Relaxed surfaces of FeTe2 (Pa-3)

Miller indices refer to the conventional cell with roughly a = 6.6 Å. A slab's termination, or an adsorbate's site, needn't be the most stable one. Unless it was free, the lattice is the bulk crystal's, which may come from another functional.

A (210) slab (16 Fe and 32 Te atoms, net moment 1.7 μB), relaxed in r2SCAN+rVV10:
48
Lattice="6.6041 0 0 0 14.6251 0 0 0 26.0076" pbc="T T F"
Te 3.848 12.625 7.778
Te 6.072 5.361 8.148
Te 1.174 0.671 8.247
Te 4.524 1.893 8.159
Te 5.602 9.156 8.19
Fe 0.205 3.05 8.82
Te 2.671 4.018 8.79
Fe 3.291 10.267 8.781
Te 2.353 7.769 8.905
Te 0.722 11.285 8.91
Fe 5.958 13.579 8.858
Fe 3.537 14.469 9.7
Fe 6.521 7.283 9.915
Te 4.061 6.969 11.04
Te 4.095 10.674 11.247
Te 5.766 3.335 11.262
Te 5.705 14.231 11.306
Fe 3.238 4.413 11.462
Fe 6.581 11.759 11.503
Te 2.434 12.885 11.804
Te 2.451 1.846 11.861
Te 0.788 5.543 11.917
Te 0.737 9.139 11.911
Fe 6.589 1.533 13.024
Fe 3.287 8.816 12.984
Te 4.039 1.21 14.097
Te 4.09 4.806 14.091
Te 5.753 8.503 14.147
Te 5.736 12.089 14.203
Fe 6.54 5.936 14.545
Fe 3.279 13.215 14.504
Te 2.464 7.014 14.746
Te 2.403 10.743 14.701
Te 0.793 14.3 14.76
Te 0.759 3.38 14.968
Fe 3.219 3.066 16.093
Fe 0.235 10.506 16.308
Te 5.655 2.58 17.103
Fe 2.656 11.395 17.149
Te 4.024 13.689 17.098
Fe 6.593 0.082 17.227
Te 5.973 6.331 17.218
Fe 3.507 7.299 17.188
Te 2.3 1.193 17.817
Te 1.222 8.456 17.849
Te 4.476 9.678 17.761
Te 2.77 4.988 17.859
Te 0.546 12.349 18.23

A (210) slab (16 Fe and 32 Te atoms, net moment 1.7 μB), relaxed in r2SCAN+rVV10:
48
Lattice="6.6041 0 0 0 14.6251 0 0 0 26.7614" pbc="T T F"
Te 4.309 1.877 7.161
Te 6.454 5.643 7.205
Te 2.529 4.096 7.669
Te 1.015 0.519 7.82
Fe 0.044 3.063 7.789
Fe 3.301 0.227 9.033
Fe 6.416 7.115 9.286
Te 3.884 7.033 9.824
Te 5.796 14.208 9.85
Te 4.234 10.664 9.976
Te 5.665 3.341 10.187
Fe 3.22 4.53 10.407
Fe 6.519 11.765 10.57
Te 2.466 12.797 10.601
Te 0.814 9.191 10.698
Te 2.394 1.932 10.834
Te 0.752 5.451 11.001
Fe 3.318 8.852 11.791
Fe 6.516 1.465 11.915
Te 4.042 1.172 12.965
Te 4.09 4.864 13.026
Te 5.763 8.465 13.013
Te 5.718 12.111 13.073
Fe 3.227 13.198 13.247
Fe 6.529 5.942 13.515
Te 2.416 7.029 13.689
Te 2.461 10.675 13.749
Te 0.788 14.276 13.735
Te 0.74 3.343 13.796
Fe 3.214 3.05 14.847
Fe 0.016 10.288 14.971
Te 4.055 13.689 15.76
Te 5.696 2.583 15.928
Te 4.116 9.949 16.064
Te 5.768 6.343 16.161
Fe 3.217 7.375 16.192
Fe 6.522 14.61 16.355
Te 2.363 1.174 16.575
Te 0.932 8.476 16.785
Te 2.494 4.932 16.911
Te 0.582 12.107 16.937
Fe 3.114 12.025 17.475
Fe 6.603 4.288 17.729
Te 4.317 3.996 18.942
Fe 3.346 1.452 18.972
Te 5.831 0.419 19.092
Te 1.007 2.638 19.6
Te 3.152 13.497 19.557

A (100) slab (8 Fe and 16 Te atoms), relaxed in r2SCAN+rVV10:
24
Lattice="6.5316 0 0 0 6.6041 0 0 0 25.785" pbc="T T F"
Te 2.406 2.355 7.056
Te 0.86 5.657 7.055
Fe 3.177 0.04 8.043
Fe 0.089 3.341 8.043
Te 5.695 0.812 8.522
Te 4.103 4.114 8.521
Te 2.443 0.877 10.452
Te 0.822 4.18 10.452
Fe 6.503 0.032 11.211
Fe 3.294 3.334 11.211
Te 5.736 2.489 12.038
Te 4.061 5.791 12.038
Te 2.471 2.489 13.747
Te 0.795 5.791 13.747
Fe 3.238 0.032 14.574
Fe 0.029 3.334 14.574
Te 5.709 0.877 15.333
Te 4.089 4.179 15.333
Te 2.429 0.812 17.264
Te 0.837 4.114 17.263
Fe 6.443 0.039 17.742
Fe 3.355 3.342 17.742
Te 5.672 2.355 18.73
Te 4.126 5.657 18.729

A (211) slab (32 Fe and 64 Te atoms, net moment 3.1 μB), relaxed in r2SCAN+rVV10:
96
Lattice="9.2885 0 0 -0.2051 22.7605 0 0 0 24.994" pbc="T T F"
Te 8.118 19.488 7.334
Te 4.515 3.082 7.528
Te 5.842 6.289 7.698
Te 5.866 17.716 7.734
Te 7.828 8.311 7.771
Te 1.547 22.239 7.928
Te 0.092 5.075 8.17
Te 4.599 14.031 8.248
Te 0.115 16.444 8.282
Te 2.292 8.094 8.405
Te 2.306 19.5 8.402
Te 2.239 10.848 8.534
Fe 6.984 4.025 8.575
Fe 7.015 15.384 8.646
Fe 8.241 21.718 8.591
Fe 2.332 3.766 8.763
Te 7.91 1.567 8.93
Fe 2.34 15.218 8.864
Fe 3.143 1.458 8.985
Te 5.788 9.865 8.976
Te 8.008 12.956 8.955
Te 5.639 21.455 8.97
Fe 0.018 18.889 9.666
Fe 4.607 19.06 9.724
Fe 0.036 7.422 9.765
Fe 4.576 7.568 9.792
Te 1.019 2.278 10.426
Te 1.019 13.681 10.434
Te 3.459 5.3 10.607
Te 3.471 16.818 10.557
Fe 6.909 11.365 10.943
Te 4.604 12.857 10.883
Te -0.172 21.329 10.988
Fe 6.715 22.71 11.023
Te 4.598 1.366 11.106
Te -0.047 9.895 11.118
Fe 2.281 11.343 11.057
Fe 2.333 0.024 11.161
Te 6.97 18.578 11.174
Te 6.904 4.311 11.256
Te 6.882 7.13 11.321
Te 6.924 15.763 11.27
Te 3.369 20.426 11.794
Te 1.113 6.172 11.911
Te 3.443 8.992 11.869
Te 1.104 17.627 11.908
Fe 4.582 3.744 12.515
Fe 9.217 3.783 12.515
Fe -0.031 15.197 12.479
Fe 4.604 15.236 12.479
Te 8.082 1.353 13.086
Te 5.743 9.988 13.125
Te 8.072 12.808 13.083
Te 5.611 21.315 13.2
Te 2.262 3.217 13.724
Te 2.304 11.85 13.673
Te 2.282 14.67 13.738
Te 2.216 0.402 13.82
Fe 6.853 18.956 13.833
Fe 6.905 7.637 13.937
Te -0.055 9.085 13.876
Te 4.588 17.614 13.888
Fe 2.266 19.031 13.971
Te -0.135 20.412 14.006
Te 4.582 6.123 14.111
Fe 2.277 7.615 14.051
Te 5.715 2.163 14.437
Te 5.727 13.681 14.387
Te 8.167 5.299 14.56
Te 8.167 16.702 14.568
Fe 4.61 11.412 15.202
Fe 9.15 11.558 15.229
Fe 9.168 0.091 15.328
Fe 4.373 22.68 15.27
Te 1.178 6.024 16.039
Te 3.398 9.115 16.018
Fe 6.043 17.522 16.009
Te 3.342 20.286 16.024
Fe 6.846 3.762 16.13
Te 1.276 17.413 16.064
Fe 6.854 15.214 16.231
Fe 2.171 3.596 16.348
Fe 2.202 14.955 16.419
Fe 0.74 20.023 16.403
Te 6.947 8.133 16.46
Te 6.894 10.886 16.589
Te 6.675 22.241 16.592
Te 9.071 2.536 16.712
Te 4.587 4.949 16.746
Te 9.094 13.905 16.824
Te 7.434 19.502 17.066
Te 1.358 10.669 17.223
Te 3.32 1.264 17.26
Te 3.344 12.691 17.296
Te 4.671 15.898 17.466
Te 0.863 22.253 17.66
